Relaxed structures from a DFT study of interstitial C in AlN (P63mc)

They can include metastable forms, forms that only their symmetry keeps from distorting, and reference structures, such as a clean host or a free molecule. Many lattices were held, and may come from another functional. Learned potentials proposed many of the starting structures, and made any amorphous part.

A supercell with the defect (80 Al, 1 C and 80 N atoms, charge -2), relaxed in r2SCAN:
161
Lattice="-12.4285 0 0 6.2142 -5.3817 9.9579 -1.5536 13.4542 0" pbc="T T T"
Al -12.422 1.796 0.005
Al -9.323 1.788 0
Al -6.22 1.8 0.011
Al -3.106 1.809 0.013
Al -7.776 4.487 0.004
Al -4.662 4.488 0.008
Al -1.547 4.488 0.003
Al -6.22 7.164 0.013
Al -3.103 7.163 0.013
Al -10.875 9.856 0.007
Al -7.784 9.863 0.022
Al -1.537 9.861 0.022
Al -12.428 12.549 0.01
Al -9.323 12.551 0.01
N -9.252 7.206 1.764
N -0.067 7.205 1.765
N -10.869 -0.907 1.907
N -7.773 -0.904 1.907
N -4.66 -0.891 1.873
N -1.554 -0.9 1.87
N -9.325 1.786 1.893
N -6.224 1.8 1.91
N -3.105 1.807 1.911
N 0.011 1.789 1.897
N -10.872 4.499 1.888
N -7.779 4.484 1.899
N -4.662 4.481 1.908
N -1.543 4.485 1.899
N -6.209 7.164 1.903
N -3.113 7.165 1.903
N -10.874 9.841 1.912
N -7.778 9.863 1.915
N -4.662 9.862 1.873
N -1.542 9.86 1.915
Al -10.873 6.362 2.269
Al -10.873 0.884 2.493
Al -7.771 0.889 2.491
Al -4.66 0.896 2.473
Al -1.553 0.887 2.468
Al -9.332 3.584 2.501
Al -6.226 3.596 2.501
Al -3.096 3.599 2.502
Al 0.012 3.586 2.5
Al -7.785 6.291 2.48
Al -4.661 6.28 2.497
Al -1.536 6.292 2.48
Al -9.327 8.932 2.547
Al 0.008 8.931 2.547
Al -6.214 8.97 2.477
Al -3.108 8.97 2.477
Al -10.875 11.636 2.5
Al -7.759 11.657 2.479
Al -4.662 11.656 2.451
Al -1.561 11.654 2.48
N -10.873 6.976 3.92
N -9.319 -1.794 4.396
N -6.185 -1.771 4.381
N -3.116 -1.8 4.369
N -0.023 -1.772 4.385
N -7.746 0.864 4.386
N -4.657 0.916 4.38
N -1.579 0.871 4.373
N 1.554 0.864 4.393
N -9.293 3.474 4.376
N -0.028 3.478 4.376
N -6.231 3.604 4.398
N -3.09 3.611 4.397
N -7.774 6.293 4.369
N -4.661 6.287 4.389
N -1.548 6.297 4.369
N -6.204 8.971 4.386
N -3.119 8.976 4.387
N -9.26 9.056 4.44
N -0.059 9.055 4.44
Al -7.754 -0.923 4.971
Al -4.649 -0.879 4.964
Al -1.575 -0.906 4.965
Al 1.549 -0.922 4.98
Al -9.3 1.726 4.982
Al -0.024 1.728 4.975
Al -6.217 1.804 4.967
Al -3.102 1.813 4.962
Al -7.831 4.506 4.981
Al -4.661 4.497 4.968
Al -1.489 4.511 4.98
Al -9.342 7.196 5.021
Al -6.226 7.175 4.974
Al -3.097 7.177 4.975
Al 0.021 7.197 5.022
Al -7.733 9.899 4.996
Al -4.664 9.863 4.972
Al -1.585 9.898 4.999
Al 1.555 9.852 4.991
Al 1.554 4.216 5.112
C 1.552 6.015 5.123
N -6.181 -3.551 6.897
N -3.109 -3.589 6.878
N 3.107 -3.571 6.902
N -0.031 -3.549 6.901
N -7.757 -0.911 6.871
N -4.65 -0.882 6.868
N -1.57 -0.903 6.866
N 1.548 -0.901 6.884
N -6.215 1.797 6.87
N -3.104 1.804 6.866
N -0.016 1.755 6.874
N 3.121 1.754 6.878
N -7.782 4.489 6.881
N -4.661 4.493 6.86
N -1.539 4.493 6.881
N -6.2 7.173 6.878
N -3.122 7.176 6.879
N 1.554 4.298 7.031
N -9.218 7.27 6.969
N -0.102 7.272 6.971
Al 1.554 6.264 7.118
Al -4.656 0.908 7.449
Al -6.218 3.607 7.439
Al -3.103 3.611 7.438
Al -6.198 -1.78 7.471
Al -3.111 -1.8 7.462
Al -0.014 -1.777 7.478
Al 3.109 -1.79 7.472
Al -7.763 0.876 7.451
Al -1.561 0.881 7.45
Al 1.552 0.893 7.471
Al -0.028 3.544 7.521
Al 3.134 3.543 7.522
Al -7.762 6.292 7.49
Al -4.661 6.28 7.469
Al -1.559 6.295 7.491
Al -6.214 8.962 7.47
Al -3.108 8.967 7.472
Al -0.02 9.011 7.498
Al 3.127 9.01 7.495
N -4.658 0.902 9.347
N -1.542 0.879 9.333
N 4.649 0.881 9.334
N -6.208 3.607 9.327
N -3.113 3.609 9.326
N 1.553 6.272 9.302
N -4.658 -4.491 9.371
N -1.555 -4.487 9.376
N 4.662 -4.452 9.397
N 1.551 -4.449 9.402
N -6.207 -1.787 9.369
N -3.109 -1.799 9.362
N -0.007 -1.784 9.379
N 3.108 -1.779 9.375
N 1.552 0.896 9.371
N -0.034 3.565 9.408
N 3.139 3.564 9.409
N -7.751 6.267 9.389
N -4.661 6.275 9.375
N -1.57 6.27 9.391
Al -4.657 -0.895 9.948
Al -6.242 1.815 9.882
Al -3.078 1.817 9.882
Al 1.553 4.499 9.894
Al 0.023 7.167 9.893
Al 3.084 7.164 9.892
